Relaxed crystal structures

As2O3 (P21), relaxed in r2SCAN+D4:
{"group": "P2_1", "cell": {"a": 8.076, "b": 4.551, "c": 8.946, "beta": 101.59}, "sites": [["As", "2a", 0.0608, 0.0094, 0.1242], ["As", "2a", 0.1333, 0.3567, 0.5582], ["As", "2a", 0.3657, 1, 0.9468], ["As", "2a", 0.4268, 0.4335, 0.3757], ["O", "2a", -0.0222, 0.885, 0.931], ["O", "2a", 0.0734, 0.7346, 0.535], ["O", "2a", 0.219, 0.3168, 0.387], ["O", "2a", 0.2806, -0.0098, 0.1181], ["O", "2a", 0.4572, 0.6085, 0.5607], ["O", "2a", 0.4282, 0.3783, 0.9588]]}

BiAsO3 (P21/c), relaxed in r2SCAN+D4:
{"group": "P2_1/n", "cell": {"a": 5.452, "b": 12.391, "c": 4.495, "beta": 95.43}, "sites": [["As", "4e", 0.2728, 0.08, 0.0429], ["Bi", "4e", 0.3301, 0.3535, 0.0201], ["O", "4e", 0.4795, 0.1913, 0.0723], ["O", "4e", 0.6954, 0.4258, 0.1504], ["O", "4e", 0.994, 0.1498, 0.0946]]}

BiAsO3 (P21/c), relaxed in HSE06+D3:
{"group": "P2_1/n", "cell": {"a": 5.401, "b": 12.254, "c": 4.434, "beta": 95.02}, "sites": [["As", "4e", 0.2746, 0.0789, 0.0439], ["Bi", "4e", 0.3296, 0.3539, 0.0274], ["O", "4e", 0.4808, 0.1908, 0.0745], ["O", "4e", 0.6974, 0.4265, 0.1483], ["O", "4e", 0.9943, 0.149, 0.0954]]}

BiAsO3 (P21/m), relaxed in r2SCAN+D4:
{"group": "P2_1/m", "cell": {"a": 4.536, "b": 5.317, "c": 6.556, "beta": 116.9}, "sites": [["Bi", "2e", 0.2971, 0.25, 0.7028], ["As", "2e", 0.0451, 0.25, 0.1394], ["O", "2e", 0.4163, 0.25, 0.1188], ["O", "4f", 0.1232, 0.0078, 0.3471]]}

As2O3 (P21/c), relaxed in r2SCAN+D4:
{"group": "P2_1/n", "cell": {"a": 5.316, "b": 12.912, "c": 4.54, "beta": 94.57}, "sites": [["As", "4e", 0.2587, 0.0999, 0.0432], ["As", "4e", 0.3534, 0.3512, 0.0052], ["O", "4e", 0.4323, 0.2176, 0.0721], ["O", "4e", 0.6565, 0.3992, 0.1578], ["O", "4e", 0.9517, 0.1406, 0.1373]]}

Bi3As5O12 (P1), relaxed in r2SCAN+D4:
{"group": "P1", "cell": {"a": 5.414, "b": 12.691, "c": 4.513, "alpha": 90.8, "beta": 95.56, "gamma": 89.86}, "sites": [["As", "1a", 0.355, 0.352, 0], ["Bi", "1a", 0.1685, 0.8584, 0.4733], ["Bi", "1a", 0.6542, 0.6521, 0.9746], ["Bi", "1a", 0.81, 0.1462, 0.5181], ["As", "1a", 0.2588, 0.0967, 0.0337], ["As", "1a", 0.2093, 0.5902, 0.4552], ["As", "1a", 0.7254, 0.9236, 0.9586], ["As", "1a", 0.7493, 0.4135, 0.5525], ["O", "1a", 0.4491, 0.215, 0.0696], ["O", "1a", 0.0131, 0.7044, 0.4129], ["O", "1a", 0.5282, 0.8112, 0.9257], ["O", "1a", 0.9394, 0.3035, 0.574], ["O", "1a", 0.6455, 0.4114, 0.1593], ["O", "1a", 0.8024, 0.9289, 0.3503], ["O", "1a", 0.282, 0.5949, 0.8455], ["O", "1a", 0.186, 0.0892, 0.6438], ["O", "1a", 0.9601, 0.1456, 0.0858], ["O", "1a", 0.5, 0.6509, 0.4016], ["O", "1a", 0.0168, 0.8647, 0.9051], ["O", "1a", 0.4595, 0.355, 0.6355]]}

BiAsO3 (Cc), relaxed in r2SCAN+D4:
{"group": "Cc", "cell": {"a": 4.449, "b": 13.005, "c": 5.426, "beta": 94.95}, "sites": [["As", "4a", 0.043, 0.0871, 0.273], ["Bi", "4a", 0.0309, 0.3461, 0.3356], ["O", "4a", 0.0768, 0.1932, 0.4832], ["O", "4a", 0.1476, 0.4154, 0.6995], ["O", "4a", 0.0965, 0.1577, 0.9987]]}

BiAsO3 (Pc), relaxed in r2SCAN+D4:
{"group": "Pn", "cell": {"a": 4.452, "b": 12.995, "c": 5.411, "beta": 94.57}, "sites": [["As", "2a", 0.043, 0.8374, 0.273], ["Bi", "2a", 0.0388, 0.0974, 0.334], ["O", "2a", 0.0797, 0.9441, 0.4805], ["O", "2a", 0.147, 0.1643, 0.7011], ["O", "2a", 0.0976, 0.9047, 0.9937], ["As", "2a", 0.6677, 0.336, 0.2661], ["Bi", "2a", 0.6593, 0.5937, 0.3309], ["O", "2a", 0.7062, 0.4407, 0.4809], ["O", "2a", 0.7735, 0.6634, 0.6963], ["O", "2a", 0.7259, 0.4087, 0.995]]}

BiAsO3 (Pna21), relaxed in r2SCAN+D4:
{"group": "Pna2_1", "cell": {"a": 12.743, "b": 4.437, "c": 5.421}, "sites": [["As", "4a", 0.0835, 0.0316, 0.273], ["Bi", "4a", 0.3446, 0.0688, 0.3437], ["O", "4a", 0.1877, 0.0789, 0.4884], ["O", "4a", 0.4101, 0.1381, 0.7135], ["O", "4a", 0.1568, 0.1066, 1.0005]]}

BiAsO3 (Pnn2), relaxed in r2SCAN+D4:
{"group": "Pnn2", "cell": {"a": 5.48, "b": 12.884, "c": 4.426}, "sites": [["As", "4c", 0.2626, 0.0853, 0.032], ["Bi", "4c", 0.3314, 0.3464, 0.0666], ["O", "4c", 0.4682, 0.1914, 0.0761], ["O", "4c", 0.6976, 0.4088, 0.1366], ["O", "4c", 0.9825, 0.1518, 0.1044]]}

BiAsO3 (P21/c), relaxed in r2SCAN+D4:
{"group": "P2_1/n", "cell": {"a": 6.707, "b": 7.542, "c": 6.685, "beta": 106.54}, "sites": [["Bi", "4e", 0.2684, 0.1137, 0.0457], ["As", "4e", 0.2793, 0.1498, 0.5792], ["O", "4e", 0.387, 0.3599, 0.551], ["O", "4e", 0.466, 0.0941, 0.8232], ["O", "4e", 0.0965, 0.2016, 0.7126]]}

BiAsO3 (Pc), relaxed in r2SCAN+D4:
{"group": "Pn", "cell": {"a": 5.428, "b": 12.847, "c": 4.433, "beta": 88.92}, "sites": [["As", "2a", 0.268, 0.8347, 0.032], ["Bi", "2a", 0.334, 0.0968, 0.0855], ["O", "2a", 0.4738, 0.9407, 0.0799], ["O", "2a", 0.7047, 0.1578, 0.138], ["O", "2a", 0.985, 0.8996, 0.1128], ["As", "2a", 0.7347, 0.6672, 0.2128], ["Bi", "2a", 0.6672, 0.4072, 0.2342], ["O", "2a", 0.5216, 0.5621, 0.2553], ["O", "2a", 0.3015, 0.338, 0.3194], ["O", "2a", 0.0098, 0.5954, 0.2819]]}
